Relaxed surfaces of Zn3P4Be3 (Pmm2)

Miller indices refer to the conventional cell with roughly a = 3.8 Å, b = 3.8 Å, c = 11.1 Å. A slab's termination, or an adsorbate's site, needn't be the most stable one. Unless it was free, the lattice is the bulk crystal's, which may come from another functional.

A (012) slab (12 Be, 16 P and 12 Zn atoms), relaxed in r2SCAN with the first 20 atoms held:
40
Lattice="3.7522 0 0 0 13.4794 0 0 0 25.0824" pbc="T T F"
Zn 0 8.876 10.1
Zn 1.876 12.183 10.143
Be 0 1.929 10.241
P 1.876 1.007 10.866
P 1.876 7.62 10.952
P 0 10.972 10.964
P 0 4.084 11.065
Be 1.876 3.159 11.691
Zn 0 6.381 11.792
Be 1.876 9.662 11.852
Zn 0 10.998 13.23
Zn 1.876 0.825 13.273
Be 0 4.051 13.371
P 1.876 3.129 13.996
P 1.876 9.742 14.082
P 0 13.094 14.094
P 0 6.206 14.195
Be 1.876 5.281 14.821
Zn 0 8.502 14.922
Be 1.876 11.784 14.982
Zn 0 6.588 7.011
Zn 1.876 10.183 7.608
Be 0 13.416 7.573
P 0 8.793 7.677
P 1.876 12.449 7.707
P 1.876 5.575 7.854
P 0 2.013 7.959
Zn 0 4.251 8.649
Be 1.876 1.207 8.664
Be 1.876 7.496 8.796
Zn 0 13.32 16.325
Be 0 6.002 16.394
Zn 1.876 2.921 16.472
P 1.876 5.198 17.092
P 1.876 11.921 17.25
P 0 8.252 17.358
Zn 0 10.526 17.412
Be 1.876 7.282 17.496
P 0 1.709 17.696
Be 1.876 0.589 17.774

A (011) slab (9 Be, 12 P and 9 Zn atoms), relaxed in r2SCAN with the first 14 atoms held:
30
Lattice="3.7522 0 0 0 11.7811 0 0 0 24.7323" pbc="T T F"
P 1.876 3.863 10.119
Zn 0 2.445 10.599
Zn 1.876 8.477 10.551
P 0 7.092 11.021
Be 1.876 5.593 11.529
Be 0 11.56 11.503
P 1.876 10.506 11.86
P 0 1.638 12.869
Be 1.876 0.58 13.228
Zn 0 6.515 13.213
P 1.876 5.077 13.7
Zn 1.876 9.691 14.133
Zn 0 3.659 14.181
P 0 8.306 14.602
P 0 5.541 7.224
Zn 1.876 7.129 7.546
Be 1.876 4.694 8.101
P 1.876 9.298 8.241
Be 0 10.279 8.388
P 0 0.431 9.301
Zn 0 5.316 9.603
Be 1.876 11.287 9.816
Be 0 0.849 14.933
Be 1.876 6.798 15.067
P 1.876 11.661 15.41
Be 1.876 1.769 16.338
P 0 2.726 16.463
Zn 0 7.627 16.778
Zn 0 4.887 17.088
P 1.876 6.329 17.268

A (102) slab (12 Be, 16 P and 12 Zn atoms), relaxed in r2SCAN with the first 20 atoms held:
40
Lattice="3.7815 0 0 0 13.4466 0 0 0 24.9517" pbc="T T F"
Be 1.891 12.456 10.084
Be 1.891 5.97 10.243
Zn 0 9.243 10.184
P 0 0.103 10.819
P 1.891 3.61 10.917
P 0 6.954 10.905
P 1.891 10.482 11.017
Zn 0 4.647 11.614
Zn 1.891 1.349 11.657
Be 0 11.579 11.755
Be 1.891 10.362 13.197
Zn 0 7.149 13.297
Be 1.891 3.876 13.357
P 0 11.456 13.933
P 1.891 1.516 14.03
P 0 4.86 14.018
P 1.891 8.388 14.131
Zn 0 2.553 14.728
Zn 1.891 12.701 14.771
Be 0 9.485 14.868
Be 1.891 1.197 7.403
Be 1.891 7.976 7.474
P 0 2.158 7.617
Zn 0 11.208 7.628
P 1.891 5.763 7.662
P 0 8.965 7.677
P 1.891 12.575 7.856
Zn 1.891 3.556 8.503
Zn 0 6.571 8.568
Be 0 0.285 8.706
Be 1.891 8.189 16.246
Be 1.891 2.039 16.382
Zn 0 5.007 16.438
P 0 9.327 17.099
P 0 2.768 17.179
P 1.891 12.853 17.187
P 1.891 6.331 17.356
Zn 1.891 10.643 17.388
Zn 0 0.495 17.608
Be 0 7.284 17.566

A (101) slab (9 Be, 12 P and 9 Zn atoms), relaxed in r2SCAN with the first 14 atoms held:
30
Lattice="3.7815 0 0 0 11.7717 0 0 0 24.5619" pbc="T T F"
P 0 3.108 10
Zn 1.891 4.531 10.479
Zn 0 10.558 10.527
P 1.891 0.202 11.002
Be 0 1.454 11.424
Be 1.891 7.418 11.45
P 0 8.541 11.828
P 1.891 5.319 12.723
Be 1.891 0.662 13.137
Zn 0 6.504 13.122
P 0 1.912 13.557
Zn 1.891 3.335 14.035
Zn 0 9.362 14.083
P 1.891 10.777 14.559
P 1.891 1.465 7.404
Zn 0 11.701 7.535
Be 0 2.289 8.09
P 0 9.564 8.187
Be 1.891 8.554 8.269
P 1.891 6.48 9.068
Be 1.891 1.851 9.62
Zn 0 7.508 9.695
Be 1.891 6.478 14.841
Be 0 0.265 14.955
P 0 7.373 15.424
P 1.891 4.102 16.333
Zn 0 5.274 16.421
Be 1.891 11.495 16.498
P 0 0.518 17.206
Zn 1.891 2.039 17.16
